Crystal record: La2V2B3 (C2/m)

La2V2B3 was built from La2Cr2C3 (C2/m; itself a constructed crystal) by replacing Cr by V, then replacing C by B.

Method
The geometry is from r2SCAN (VASP, 520 eV cutoff) under symmetry constraints. Single-point runs followed with RPA@r2SCAN (VASP). Values from PBEsol (VASP) and the machine-learned potential PET-OMat-S follow a separate relaxation.

Computing times, on virtual CPUs of a shared Intel Xeon server
Method | k-points | One run
r2SCAN (VASP) | 10×10×6 | 3 min on 16 CPUs
PBEsol (VASP) | 10×10×6 | 3.2 min on 8 CPUs
rMS-RPBEl (VASP) | 10×10×6 | 9.2 min on 4 CPUs
RPA@r2SCAN (VASP) | n/a | 2.8 h on 16 CPUs
PET-OMat-S | n/a | under 1 s on 1 CPU
One run is the wall time to compute the 7-atom cell from scratch, at fixed geometry with those k-points, plus any analysis of its bands, orbitals and charges, which differs between methods. The RPA's time for a cell covers about twenty starts of its program, on the primitive cell and several k-meshes, which count as one run.

The RPA's numerical error is about 5 meV per atom in a crystal with a clear gap and 15 in one without, or at times three times that, so it doesn't resolve smaller differences. The density of states is a broadened average over interpolated bands, and can be 20% or more from the value at the Fermi level itself.

Properties
Property | Method and value
Formation energy (eV/atom) | r2SCAN gives −0.119, PBEsol gives 0.007, RPA@r2SCAN gives −0.041, PET-OMat-S gives −0.027
Volume per atom (Å³) | r2SCAN gives 18.41, PBEsol gives 17.71, PET-OMat-S gives 18.26
Bulk modulus (GPa) | PET-OMat-S gives 83
Density of states at E_F (states/eV per atom) | r2SCAN gives 0.50, PBEsol gives 0.60

It has no band gap in r2SCAN, and the states at the Fermi level are mainly V d. r2SCAN in the program GPAW has no result, as it didn't converge within the allowed steps.

Stability
At 0 K, PET-OMat-S finds no imaginary vibration in a supercell of 56 atoms.

Structure
The crystal is monoclinic, C2/m (No. 12), with a = 11.212 Å, b = 4.014 Å, c = 5.953 Å, β = 105.9°. Its sites are B 2a (0, 0, 0), 4i (0.3089, 0, 0.190); V 4i (0.8428, 0, 0.107); La 4i (0.6029, 0, 0.302).